Relaxed structures from a DFT study of these cases:
- a Ga vacancy near the interface of amorphous Al2O3 on amorphous InGaZnO4
- a Ga vacancy with added H near the interface of amorphous Al2O3 on amorphous InGaZnO4

They can include metastable forms and reference structures, such as a clean host or a free molecule. Learned potentials proposed many of the starting structures, and made any amorphous part.

A periodic cell (Al52Ga19HIn20O158Zn20, charge -2), relaxed in r2SCAN:
270
Lattice="11 0 0 0 11 0 0 0 25.6374" pbc="T T T"
Ga 8.364 3.698 0.234
O 7.59 9.459 0.261
O 0.291 9.897 0.267
In 2.59 3.933 0.498
Zn 6.872 0.202 0.672
Zn 3.572 0.502 0.662
O 5.777 7.161 0.785
Ga 5.721 5.262 1.1
O 8.998 5.272 1.097
In 10.955 6.11 1.13
In 3.617 7.486 1.087
In 9.421 9.065 1.09
O 5.831 3.189 1.202
O 1.403 7.684 1.155
O 3.861 5.358 1.344
O 3.075 2.166 1.627
O 9.067 2.622 1.607
Zn 10.97 2.863 1.609
O 3.361 9.79 1.616
O 0.406 0.948 1.752
Zn 1.489 9.604 1.849
O 0.922 4.438 2.161
O 5.8 0.254 2.342
Ga 5.827 2.071 2.592
O 9.633 7.489 2.553
O 8.827 10.53 2.563
O 6.426 5.492 2.91
Zn 8.468 5.73 2.929
Ga 10.403 0.275 3.124
O 4.329 7.668 3.106
Ga 2.854 1.973 3.417
Zn 8.85 2.811 3.501
O 0.416 9.677 3.496
In 4.319 9.85 3.498
O 1.084 6.692 3.702
O 7.167 2.021 3.872
O 4.604 2.636 3.898
Ga 1.335 4.849 3.933
Zn 5.011 4.641 3.995
Ga 10.737 7.924 3.973
O 2.925 0.324 4.181
In 7.456 10.875 4.241
O 1.646 2.975 4.332
O 9.356 4.489 4.254
Zn 2.906 7.081 4.278
In 6.074 7.278 4.303
O 6.092 9.339 4.432
O 10.097 1.409 4.536
O 3.213 5.144 4.537
Zn 1.615 10.102 5.017
O 7.929 6.858 5.114
O 2.996 8.789 5.134
Ga 5.705 2.355 5.523
Zn 0.054 2.905 5.572
O 6.173 4.161 5.574
O 8.783 10.071 5.674
O 0.817 4.868 5.848
O 10.653 8.066 5.762
O 6.494 0.791 5.97
In 8.345 4.937 5.995
O 5.034 6.777 6.111
In 2.735 3.967 6.279
O 4.082 2.309 6.558
In 9.841 0.507 6.723
Zn 0.325 6.502 6.737
In 8.691 8.202 6.718
O 0.882 10.666 6.717
Zn 2.699 0.837 6.999
O 9.637 2.657 6.995
In 3.878 8.248 6.969
O 1.434 2.477 7.083
Zn 5.707 5.37 7.312
O 4.093 10.339 7.313
O 9.475 6.204 7.409
O 1.771 7.611 7.63
In 6.343 10.748 7.738
O 7.435 4.453 7.827
O 6.972 8.712 7.896
Ga 0.817 9.209 7.896
O 3.915 4.504 7.972
O 8.373 0.389 8.27
In 8.027 2.549 8.524
Ga 4.307 2.622 8.5
O 10.09 8.892 8.477
O 6.008 1.931 8.565
In 0.207 3.058 8.682
O 3.204 1.144 9.006
O 10.861 1.012 9.119
Zn 8.587 5.471 9.052
O 4.103 8.303 9.089
Ga 3.789 10.203 9.242
O 5.783 6.038 9.278
O 1.858 9.746 9.389
O 9.485 3.779 9.66
Ga 4.23 5.23 9.739
Zn 2.248 7.596 9.688
In 6.185 8.048 9.778
O 5.564 10.524 9.765
Zn 1.521 0.632 9.929
O 1.601 3.851 9.993
Ga 9.925 7.871 10.06
In 9.332 0.086 10.218
O 8.316 6.953 10.238
O 4.412 3.415 10.29
O 0.442 6.904 10.361
Zn 5.986 1.375 10.504
O 7.926 1.662 10.555
O 3.094 6.213 10.751
O 9.698 9.315 11.203
Ga 2.854 3.098 11.261
O 2.179 1.417 11.59
In 1.042 5.262 11.57
In 9.209 2.851 11.697
O 6.123 8.68 11.726
O 3.322 10.036 11.723
H 3.015 10.974 11.809
O 10.171 0.888 12.081
Zn 7.742 6.306 12.102
O 5.234 1.289 12.244
Zn 5.301 10.324 12.262
O 0.111 3.388 12.371
O 8.391 4.572 12.451
O 2.769 4.348 12.581
Zn 3.957 5.962 12.682
Ga 0.812 1.295 12.82
O 5.902 6.311 13.034
Ga 9.723 8.98 13.029
Ga 2.246 9.109 13.032
O 8.326 7.805 13.267
O 0.51 8.277 13.305
O 3.359 7.727 13.379
O 0.253 5.589 13.531
O 7.941 2.122 13.624
Ga 6.46 8.176 13.556
Ga 6.025 2.096 13.653
O 1.541 10.717 13.705
O 6.098 3.878 13.983
O 6.28 10.059 14.002
Al 0.073 3.912 14.141
Al 7.919 4.051 14.07
O 0.571 2.097 14.446
O 9.614 10.107 14.484
Al 0.515 6.961 14.55
Al 5.785 5.513 14.819
In 9.411 1.195 14.896
O 9.457 3.638 14.945
O 7.615 5.564 15.04
O 4.013 5.661 14.999
Al 3.628 7.455 15.188
O 5.668 7.569 15.243
O 5.434 1.464 15.324
O 3.089 9.32 15.388
Al 1.74 10.488 15.447
O 1.935 6.746 15.51
Al 6.306 10.903 15.541
O 10.153 7.319 15.596
O 3.082 3.293 15.772
O 0.798 4.212 15.821
Al 2.528 5.018 15.915
Al 9.767 9.059 15.948
Al 1.425 2.472 16.127
O 7.897 0.391 16.207
Al 8.551 6.599 16.165
O 2.192 0.895 16.332
O 8.14 8.409 16.309
Al 4.657 2.785 16.377
O 0.401 9.747 16.38
O 5.694 4.204 16.614
O 10.509 1.901 16.694
O 5.561 9.816 16.695
Al 9.705 3.565 16.793
Al 6.425 8.185 16.879
Al 3.903 9.402 16.973
O 9.05 5.205 17.213
O 3.957 7.655 17.166
O 8.003 2.934 17.277
O 6.936 6.466 17.387
Al 7.176 4.574 17.497
O 2.476 5.271 17.723
Al 7.897 1.251 17.768
O 4.298 1.958 17.898
O 2.804 10.186 17.991
O 1.579 2.61 18.05
Al 1.004 9.631 18.106
Al 2.662 1.043 18.192
Al 2.801 6.919 18.301
O 10.361 3.567 18.539
O 1.376 7.943 18.464
O 6.473 0.626 18.594
Al 10.877 1.815 18.654
Al 1.229 4.337 18.674
O 6.739 8.584 18.651
O 10.246 9.159 18.666
O 9.256 0.856 18.843
O 0.863 0.258 18.865
O 0.19 5.751 19.084
Al 7.275 6.92 19.133
Al 9.451 5.087 19.225
O 7.471 4.821 19.291
Al 10.75 7.486 19.29
O 9.009 6.895 19.354
Al 5.12 1.604 19.462
Al 6.347 10.092 19.599
Al 9.408 10.307 19.706
O 3.4 0.977 19.944
O 3.503 6.761 19.918
O 4.712 9.395 19.952
O 2.02 4.202 20.324
O 5.951 2.967 20.398
O 6.022 6.518 20.359
O 0.464 1.956 20.47
O 7.893 9.99 20.509
Al 6.217 4.762 20.746
Al 0.918 0.226 20.753
O 5.738 0.519 20.907
Al 4.9 7.849 20.862
O 2.043 9.791 20.884
Al 3.728 10.501 20.925
O 9.714 4.709 20.965
Al 2.982 5.522 21.046
O 0.113 7.577 21.024
O 10.353 10.472 21.147
Al 1.357 3.022 21.477
Al 6.572 1.88 21.723
O 4.413 4.684 21.703
Al 0.021 5.826 21.745
Al 1.676 8.172 21.804
O 6.155 8.599 22.008
O 1.782 6.255 22.103
O 3.552 8.14 22.087
Al 7.582 9.53 22.183
O 8.244 2.317 22.279
O 7.2 4.876 22.32
Al 8.887 4.178 22.449
O 2.733 2.465 22.524
O 1.011 0.472 22.57
O 0.447 3.969 22.614
O 3.915 10.921 22.742
Al 4.16 3.43 22.929
Al 10.613 10.215 22.901
O 9.089 9.045 23.011
O 5.635 2.456 23.123
O 9.826 5.996 23.065
O 7.13 0.043 23.18
Al 2.506 0.848 23.309
O 0.792 8.861 23.314
Al 4.188 7.918 23.685
Al 5.392 10.774 23.737
Al 8.437 1.314 23.772
Al 6.604 5.752 23.752
O 5.05 6.44 23.825
Al 9.292 7.455 23.796
O 9.954 0.45 24.196
O 9.324 3.687 24.216
Al 0.104 3.917 24.304
O 7.621 7.125 24.297
O 5.294 9.15 24.466
O 4.073 3.482 24.701
O 2.84 8.021 24.806
O 2.156 0.515 24.969
Al 5.731 2.66 25.028
Al 1.066 8.379 25.037
O 6.699 4.557 25.119
O 5.197 0.821 25.195
O 7.507 1.921 25.177
O 1.03 5.112 25.206
O 0.556 2.544 25.329
O 10.287 7.652 25.263
Al 6.559 8.183 25.26
Al 0.434 0.723 25.492

A periodic cell (Al52Ga19HIn20O158Zn20, charge -2), relaxed in r2SCAN:
270
Lattice="11 0 0 0 11 0 0 0 25.6374" pbc="T T T"
Ga 8.361 3.691 0.244
O 7.589 9.439 0.262
O 0.29 9.884 0.279
In 2.591 3.906 0.493
Zn 3.585 0.459 0.645
Zn 6.876 0.187 0.666
O 5.771 7.145 0.797
Ga 5.717 5.244 1.116
O 8.987 5.258 1.132
In 10.945 6.092 1.133
In 3.602 7.454 1.101
In 9.416 9.039 1.1
O 5.836 3.169 1.208
O 1.39 7.665 1.162
O 3.857 5.331 1.345
O 3.099 2.135 1.611
O 9.057 2.606 1.618
Zn 10.957 2.848 1.62
O 3.356 9.747 1.6
O 0.408 0.936 1.766
Zn 1.483 9.579 1.866
O 0.915 4.421 2.162
O 5.782 0.22 2.328
Ga 5.789 2.036 2.587
O 9.627 7.47 2.577
O 8.817 10.515 2.558
O 6.408 5.462 2.938
Zn 8.459 5.709 2.972
Ga 10.393 0.255 3.126
O 4.301 7.626 3.132
Ga 2.832 1.929 3.392
Zn 8.795 2.791 3.502
O 0.403 9.659 3.511
In 4.301 9.805 3.49
O 1.085 6.672 3.723
O 7.125 1.974 3.879
O 4.58 2.594 3.914
Ga 1.34 4.826 3.927
Zn 5.011 4.59 4.018
Ga 10.738 7.904 3.994
O 2.902 0.274 4.129
In 7.434 10.829 4.232
O 1.627 2.929 4.311
O 9.297 4.443 4.303
Zn 2.899 7.049 4.337
In 6.035 7.241 4.349
O 6.069 9.304 4.429
O 10.058 1.384 4.541
O 3.209 5.098 4.545
Zn 1.611 10.104 5.034
O 7.883 6.806 5.16
O 2.978 8.772 5.166
Ga 5.687 2.278 5.534
Zn 10.989 2.905 5.556
O 6.16 4.089 5.629
O 8.753 10.012 5.661
O 0.8 4.805 5.824
O 10.632 8.014 5.787
O 6.525 0.744 6.004
In 8.278 4.881 6.056
In 2.7 3.823 6.222
O 4.996 6.751 6.167
O 4.075 2.2 6.578
In 9.768 0.499 6.671
Zn 0.326 6.431 6.742
In 8.659 8.157 6.732
O 0.798 10.632 6.711
O 1.381 2.37 7.047
O 9.572 2.662 6.995
In 3.826 8.231 7.026
Zn 2.647 0.731 7.109
Zn 5.594 5.292 7.33
O 9.474 6.131 7.401
O 4.081 10.287 7.409
O 1.729 7.562 7.643
In 6.301 10.707 7.776
O 3.853 4.431 7.887
O 6.929 8.663 7.925
Ga 0.727 9.148 7.851
O 7.346 4.511 7.966
O 8.4 0.387 8.305
Ga 4.301 2.519 8.512
In 8.011 2.547 8.545
O 10.001 8.841 8.454
O 6.019 1.875 8.603
In 0.265 3.059 8.685
O 3.201 1.071 9.041
Zn 8.732 5.449 9.078
O 4.081 8.239 9.132
O 10.947 1.088 9.316
O 1.737 9.689 9.347
O 5.437 5.946 9.442
Ga 3.737 10.112 9.443
O 1.619 4.306 9.619
O 9.501 3.736 9.661
Ga 3.462 4.976 9.658
H 6.023 5.277 9.817
Zn 2.099 7.666 9.752
In 6.132 8.027 9.81
O 5.574 10.491 9.823
Zn 1.617 0.57 10.098
Ga 9.836 7.887 10.072
O 4.335 3.404 10.22
O 8.207 6.936 10.216
In 9.37 0.138 10.258
O 0.311 6.903 10.414
Zn 6.031 1.254 10.548
O 7.918 1.665 10.615
O 2.957 6.296 10.83
O 9.645 9.348 11.201
O 3.272 9.959 11.436
In 1.123 5.192 11.539
O 2.156 1.631 11.598
In 9.228 2.88 11.709
O 6.107 8.713 11.735
Ga 3.555 2.784 11.802
Zn 7.764 6.362 12.144
O 10.168 0.921 12.238
O 5.044 1.604 12.237
O 0.106 3.474 12.327
Zn 5.01 10.235 12.263
O 8.372 4.604 12.424
O 2.993 4.324 12.557
Zn 4 6.069 12.619
Ga 0.887 1.306 12.838
Ga 2.261 9.168 12.812
O 5.922 6.371 13.032
Ga 9.754 9.026 13.029
O 0.536 8.332 13.245
O 8.327 7.882 13.269
O 3.375 7.824 13.374
O 0.444 5.608 13.532
Ga 6.464 8.26 13.54
O 7.905 2.162 13.608
Ga 6.03 2.167 13.703
O 1.645 10.733 13.675
O 6.15 10.193 13.914
O 6.102 3.952 13.991
Al 0.127 3.955 14.126
Al 7.928 4.1 14.057
O 0.684 2.194 14.415
Al 0.589 7.028 14.506
O 9.65 10.133 14.499
In 9.428 1.222 14.836
Al 5.805 5.599 14.801
O 9.488 3.66 14.882
O 7.644 5.614 15.02
O 4.042 5.745 15.025
Al 3.643 7.538 15.183
O 5.723 7.646 15.228
O 5.396 1.522 15.325
O 3.184 9.361 15.436
Al 1.83 10.495 15.421
O 1.962 6.823 15.536
O 10.191 7.346 15.528
Al 6.273 10.961 15.508
O 3.092 3.362 15.766
O 0.779 4.251 15.866
Al 2.542 5.089 15.923
Al 9.837 9.078 15.95
O 7.875 0.456 16.139
Al 1.454 2.503 16.115
Al 8.596 6.637 16.144
O 2.23 0.923 16.314
O 8.204 8.445 16.317
Al 4.657 2.854 16.397
O 0.48 9.75 16.352
O 10.538 1.918 16.642
O 5.72 4.238 16.634
Al 9.776 3.609 16.747
O 5.617 9.858 16.693
Al 6.483 8.229 16.875
Al 3.966 9.428 17.022
O 8.053 2.971 17.235
O 9.092 5.239 17.182
O 4.022 7.685 17.199
O 6.979 6.502 17.369
Al 7.22 4.603 17.478
Al 7.917 1.286 17.721
O 2.509 5.302 17.732
O 4.313 2.002 17.902
O 1.601 2.629 18.038
O 2.848 10.223 18.008
Al 1.052 9.652 18.088
Al 2.687 1.072 18.185
Al 2.848 6.947 18.31
O 10.388 3.585 18.515
O 1.419 7.969 18.47
O 6.501 0.665 18.579
Al 10.896 1.831 18.629
O 6.775 8.617 18.648
O 10.277 9.176 18.625
Al 1.251 4.359 18.662
O 0.884 0.275 18.847
O 9.277 0.864 18.793
O 0.213 5.773 19.067
Al 7.305 6.946 19.122
Al 9.478 5.107 19.208
O 7.506 4.847 19.273
O 9.04 6.919 19.345
Al 10.783 7.509 19.274
Al 5.148 1.636 19.457
Al 6.376 10.129 19.594
Al 9.431 10.321 19.674
O 3.428 1.006 19.942
O 3.531 6.776 19.933
O 4.742 9.416 19.949
O 2.025 4.217 20.323
O 5.983 2.995 20.392
O 6.055 6.541 20.353
O 0.474 1.967 20.452
O 7.922 10.017 20.499
Al 0.934 0.24 20.737
Al 6.253 4.785 20.737
O 5.771 0.545 20.895
O 9.739 4.725 20.948
Al 4.925 7.867 20.866
O 2.067 9.808 20.877
Al 3.747 10.524 20.912
Al 2.997 5.531 21.048
O 0.139 7.599 21.01
O 10.374 10.473 21.123
Al 1.357 3.032 21.472
Al 6.597 1.908 21.719
O 4.428 4.694 21.703
Al 0.031 5.853 21.727
Al 1.698 8.188 21.801
O 6.175 8.623 22.006
O 1.79 6.26 22.102
O 3.569 8.15 22.093
Al 7.607 9.545 22.17
O 8.27 2.326 22.286
O 7.227 4.884 22.317
Al 8.927 4.199 22.45
O 2.737 2.476 22.521
O 1.021 0.482 22.556
O 0.428 3.953 22.617
O 3.932 10.935 22.729
Al 4.171 3.434 22.924
Al 10.63 10.22 22.884
O 9.831 6.009 23.044
O 9.107 9.047 23
O 5.652 2.469 23.119
O 7.147 0.041 23.182
Al 2.515 0.853 23.3
O 0.807 8.869 23.314
Al 4.183 7.905 23.696
Al 5.407 10.758 23.723
Al 8.448 1.309 23.771
Al 6.616 5.741 23.756
O 5.066 6.439 23.826
Al 9.292 7.458 23.791
O 9.969 0.447 24.19
O 9.33 3.711 24.234
Al 0.112 3.901 24.312
O 7.628 7.116 24.303
O 5.289 9.14 24.469
O 4.079 3.471 24.698
O 2.833 7.992 24.812
O 2.16 0.501 24.959
Al 5.737 2.651 25.025
Al 1.064 8.37 25.039
O 6.698 4.548 25.128
O 5.208 0.809 25.182
O 7.516 1.916 25.176
O 1.032 5.098 25.211
O 0.562 2.53 25.342
O 10.286 7.641 25.261
Al 6.551 8.165 25.264
Al 0.441 0.706 25.496

A periodic cell (Al52Ga19HIn20O158Zn20, charge -1, net moment 1 μB), relaxed in r2SCAN:
270
Lattice="11 0 0 0 11 0 0 0 25.6374" pbc="T T T"
Ga 8.363 3.703 0.241
O 7.58 9.443 0.248
O 0.286 9.884 0.271
In 2.594 3.909 0.487
Zn 3.573 0.464 0.639
Zn 6.899 0.198 0.685
O 5.757 7.154 0.793
Ga 5.713 5.253 1.108
O 8.98 5.271 1.138
In 10.939 6.098 1.141
In 3.591 7.456 1.104
In 9.407 9.041 1.081
O 5.828 3.176 1.203
O 1.383 7.669 1.172
O 3.854 5.332 1.351
O 3.094 2.14 1.618
O 9.064 2.618 1.611
Zn 10.964 2.857 1.61
O 3.337 9.765 1.61
O 0.41 0.942 1.752
Zn 1.462 9.585 1.869
O 0.908 4.432 2.176
O 5.794 0.228 2.359
O 8.779 10.553 2.502
Ga 5.756 2.054 2.585
O 9.6 7.498 2.585
O 6.389 5.479 2.936
Zn 8.441 5.745 2.968
Ga 10.355 0.276 3.083
O 4.26 7.635 3.139
Ga 2.802 1.943 3.395
Zn 8.766 2.836 3.48
O 0.366 9.686 3.511
In 4.252 9.813 3.506
O 1.029 6.69 3.755
O 7.101 2.017 3.874
O 4.55 2.613 3.917
Ga 1.313 4.844 3.942
Zn 4.969 4.615 3.994
Ga 10.694 7.942 4.013
O 2.873 0.296 4.149
In 7.359 10.843 4.162
O 1.613 2.945 4.338
O 9.284 4.47 4.308
Zn 2.85 7.07 4.337
In 6 7.254 4.343
O 10.048 1.421 4.496
O 6.008 9.316 4.461
O 3.179 5.122 4.556
Zn 1.565 10.141 5.039
O 7.862 6.836 5.137
O 2.923 8.793 5.177
Ga 5.677 2.309 5.517
O 8.715 9.995 5.546
Zn 10.976 2.942 5.569
O 6.128 4.125 5.615
O 0.783 4.821 5.85
O 10.612 8.066 5.818
O 6.51 0.77 5.985
In 8.242 4.919 6.039
In 2.685 3.827 6.231
O 4.984 6.783 6.178
In 9.701 0.524 6.5
O 4.083 2.211 6.606
Zn 0.298 6.453 6.739
In 8.618 8.189 6.703
O 0.741 10.676 6.717
O 9.584 2.653 6.996
In 3.787 8.246 7.019
Zn 2.638 0.754 7.132
O 1.379 2.371 7.085
Zn 5.572 5.303 7.322
O 9.434 6.197 7.398
O 4.074 10.304 7.421
O 1.682 7.598 7.657
Ga 0.695 9.19 7.848
In 6.246 10.728 7.75
O 3.836 4.452 7.879
O 7.337 4.505 7.94
O 6.932 8.709 7.926
O 8.368 0.408 8.158
Ga 4.306 2.521 8.532
In 8.002 2.552 8.534
O 9.966 8.983 8.536
O 6.017 1.845 8.666
In 0.232 3.046 8.707
O 3.211 1.061 9.08
Zn 8.718 5.457 9.059
O 4.065 8.253 9.123
O 1.727 9.719 9.343
O 5.444 5.959 9.401
Ga 3.736 10.122 9.458
O 10.899 1.182 9.602
O 1.579 4.328 9.601
Ga 3.409 4.986 9.632
O 9.451 3.74 9.65
Zn 2.087 7.689 9.748
H 5.993 5.298 9.842
In 6.113 8.004 9.771
O 5.599 10.433 9.889
In 9.304 10.959 9.983
Zn 1.616 0.559 10.147
Ga 9.85 7.921 10.108
O 4.299 3.433 10.206
O 8.22 6.988 10.174
O 0.308 6.93 10.424
Zn 6.076 1.214 10.603
O 7.994 1.525 10.599
O 2.94 6.308 10.812
O 9.68 9.403 11.247
In 1.111 5.209 11.531
O 3.261 9.935 11.455
O 2.144 1.622 11.637
In 9.253 2.792 11.705
Ga 3.528 2.795 11.785
O 6.016 8.557 11.773
Zn 7.898 6.357 12.063
O 5.031 1.647 12.228
O 0.076 3.527 12.288
Zn 4.97 10.171 12.304
O 8.349 4.568 12.351
O 3.004 4.341 12.553
Zn 3.993 6.043 12.62
O 5.947 6.476 12.626
O 10.137 1.007 12.7
Ga 2.259 9.145 12.84
Ga 0.945 1.314 12.95
Ga 9.789 9.068 13.082
O 8.367 7.874 13.228
O 0.55 8.329 13.265
O 3.387 7.794 13.382
O 7.793 2.233 13.618
O 0.513 5.621 13.555
Ga 6.56 8.256 13.598
Ga 5.946 2.292 13.696
O 1.678 10.716 13.719
O 6.166 10.161 13.879
O 6.041 4.101 13.952
Al 7.927 4.123 14.003
Al 0.175 3.97 14.107
O 1.021 2.404 14.376
Al 0.61 7.033 14.537
O 9.631 10.061 14.598
In 9.373 1.19 14.758
O 9.518 3.658 14.815
O 7.641 5.622 14.993
O 4.058 5.744 15.084
Al 5.798 5.452 15.202
Al 3.66 7.529 15.184
O 5.765 7.571 15.186
O 5.368 1.542 15.301
O 3.241 9.35 15.438
Al 1.883 10.485 15.458
Al 6.263 10.976 15.468
O 1.983 6.841 15.57
O 10.217 7.316 15.568
O 3.118 3.408 15.837
O 0.744 4.281 15.96
Al 2.523 5.109 15.973
O 7.85 0.459 16.098
Al 1.496 2.514 16.119
Al 8.621 6.605 16.139
Al 9.876 9.041 16.054
O 2.286 0.929 16.325
O 8.214 8.391 16.334
Al 4.646 2.819 16.426
O 0.548 9.711 16.362
O 10.584 1.895 16.535
O 5.769 4.214 16.622
O 5.653 9.833 16.645
Al 9.852 3.601 16.687
Al 6.5 8.204 16.878
Al 4.011 9.416 17.032
O 8.081 2.932 17.21
O 9.082 5.197 17.162
O 4.079 7.674 17.21
O 6.944 6.444 17.355
Al 7.298 4.539 17.517
Al 7.929 1.252 17.696
O 2.552 5.305 17.769
O 4.343 1.996 17.931
O 1.615 2.609 18.047
O 2.882 10.21 18.004
Al 1.096 9.63 18.093
Al 2.707 1.058 18.2
Al 2.89 6.949 18.333
O 10.388 3.544 18.491
O 1.453 7.955 18.494
O 6.518 0.632 18.569
Al 10.914 1.809 18.618
Al 1.262 4.347 18.645
O 6.78 8.583 18.64
O 10.276 9.14 18.553
O 9.307 0.822 18.74
O 0.905 0.252 18.84
O 0.206 5.751 18.994
Al 7.306 6.911 19.118
Al 9.501 5.074 19.206
O 7.529 4.807 19.287
O 9.043 6.89 19.315
Al 10.794 7.474 19.25
Al 5.174 1.603 19.479
Al 6.393 10.101 19.597
Al 9.451 10.286 19.642
O 3.447 0.977 19.948
O 4.754 9.393 19.94
O 3.553 6.768 19.956
O 2.009 4.223 20.325
O 6.064 6.507 20.347
O 0.479 1.948 20.445
O 5.999 2.967 20.403
O 7.947 9.995 20.48
Al 0.947 0.222 20.731
Al 6.252 4.757 20.754
O 5.8 0.515 20.894
O 9.767 4.715 20.946
Al 4.943 7.847 20.871
O 2.072 9.788 20.865
Al 3.755 10.488 20.918
O 0.156 7.559 20.987
Al 3.005 5.516 21.057
O 10.395 10.433 21.093
Al 1.351 3.024 21.467
Al 6.616 1.877 21.733
O 4.436 4.669 21.699
Al 0.051 5.834 21.751
Al 1.706 8.173 21.794
O 6.205 8.601 21.982
O 1.81 6.256 22.12
O 3.582 8.164 22.091
Al 7.619 9.543 22.159
O 8.284 2.322 22.288
O 7.234 4.875 22.32
Al 8.935 4.195 22.448
O 1.022 0.464 22.544
O 2.734 2.465 22.511
O 0.441 3.956 22.622
O 3.941 10.933 22.727
Al 4.174 3.411 22.921
Al 10.635 10.206 22.869
O 9.832 6.003 23.045
O 9.114 9.044 22.994
O 5.655 2.446 23.122
O 7.152 0.046 23.169
Al 2.516 0.842 23.289
O 0.807 8.853 23.303
Al 4.176 7.902 23.699
Al 5.411 10.766 23.732
Al 8.458 1.31 23.776
Al 6.617 5.74 23.753
O 5.065 6.437 23.814
Al 9.291 7.454 23.788
O 9.977 0.444 24.18
O 9.336 3.71 24.235
Al 0.116 3.905 24.317
O 7.627 7.115 24.302
O 5.29 9.139 24.451
O 4.08 3.463 24.693
O 2.829 7.991 24.817
O 2.159 0.497 24.948
Al 5.739 2.645 25.027
Al 1.06 8.368 25.036
O 6.699 4.551 25.128
O 5.213 0.804 25.2
O 7.521 1.915 25.179
O 1.03 5.102 25.221
O 0.572 2.532 25.337
O 10.285 7.638 25.259
Al 6.545 8.166 25.256
Al 0.442 0.706 25.483
